Relaxed crystal structures

TcZnSn4 (I4/mcm), relaxed in r2SCAN:
{"group": "I4/mcm", "cell": {"a": 6.904, "c": 10.717}, "sites": [["Tc", "4a", 0, 0, 0.25], ["Zn", "4c", 0, 0, 0], ["Sn", "16l", 0.1553, 0.6553, 0.1402]]}

La3ZnSi3 (Imm2), relaxed in r2SCAN:
{"group": "Imm2", "cell": {"a": 4.085, "b": 4.49, "c": 18.725}, "sites": [["La", "2a", 0, 0, 0], ["La", "2a", 0, 0, 0.3711], ["La", "2b", 0, 0.5, 0.6815], ["Zn", "2b", 0, 0.5, 0.2502], ["Si", "2a", 0, 0, 0.5482], ["Si", "2a", 0, 0, 0.8203], ["Si", "2b", 0, 0.5, 0.1216]]}

LiZn3Ga (Cmcm), relaxed in r2SCAN:
{"group": "Cmcm", "cell": {"a": 4.291, "b": 11.861, "c": 5.918}, "sites": [["Li", "4c", 0, 0.1154, 0.25], ["Zn", "4c", 0, 0.8706, 0.25], ["Zn", "8f", 0, 0.3131, 0.51], ["Ga", "4c", 0, 0.4924, 0.25]]}

LiZn3Ga (P21/m), relaxed in r2SCAN:
{"group": "P2_1/m", "cell": {"a": 5.123, "b": 4.256, "c": 7.264, "beta": 111.71}, "sites": [["Li", "2e", 0.9718, 0.25, 0.1968], ["Zn", "2e", 0.3307, 0.25, -0.0029], ["Zn", "2e", 0.5802, 0.25, 0.4125], ["Zn", "2e", 0.1129, 0.25, 0.6062], ["Ga", "2e", 0.6889, 0.25, 0.8]]}

CaZnBi2 (I4/mmm), relaxed in r2SCAN:
{"group": "I4/mmm", "cell": {"a": 4.488, "c": 22.038}, "sites": [["Ca", "4e", 0, 0, 0.1177], ["Zn", "4d", 0, 0.5, 0.25], ["Bi", "4c", 0, 0.5, 0], ["Bi", "4e", 0, 0, 0.331]]}

CaZnBi2 (P4/nmm), relaxed in r2SCAN:
{"group": "P4/nmm", "origin": 2, "cell": {"a": 4.491, "c": 11.005}, "sites": [["Ca", "2c", 0.25, 0.25, 0.2358], ["Zn", "2b", 0.75, 0.25, 0.5], ["Bi", "2a", 0.75, 0.25, 0], ["Bi", "2c", 0.25, 0.25, 0.6621]]}

Na2ZnIn3 (Cm), relaxed in r2SCAN:
{"group": "Cm", "cell": {"a": 11.148, "b": 4.77, "c": 7.605, "beta": 131.3}, "sites": [["Na", "2a", 0, 0, 0], ["Na", "2a", 0.1119, 0, 0.6088], ["Zn", "2a", 0.3909, 0, 0.5835], ["In", "2a", 0.3936, 0, 0.2076], ["In", "2a", 0.6985, 0, 0.9913], ["In", "2a", 0.7319, 0, 0.4213]]}

Na2ZnIn3 (R-3m), relaxed in r2SCAN:
{"group": "R-3m", "cell": {"a": 6.068, "c": 13.916}, "sites": [["Na", "6c", 0, 0, 0.3755], ["Zn", "3a", 0, 0, 0], ["In", "9d", 0.5, 0, 0.5]]}

La3ZnSi3 (Cmcm), relaxed in r2SCAN:
{"group": "Cmcm", "cell": {"a": 4.345, "b": 11.148, "c": 13.968}, "sites": [["La", "8f", 0, 0.2856, 0.1018], ["La", "4c", 0, 0.9907, 0.25], ["Zn", "4a", 0, 0, 0], ["Si", "8f", 0, 0.5782, 0.1021], ["Si", "4c", 0, 0.6983, 0.25]]}
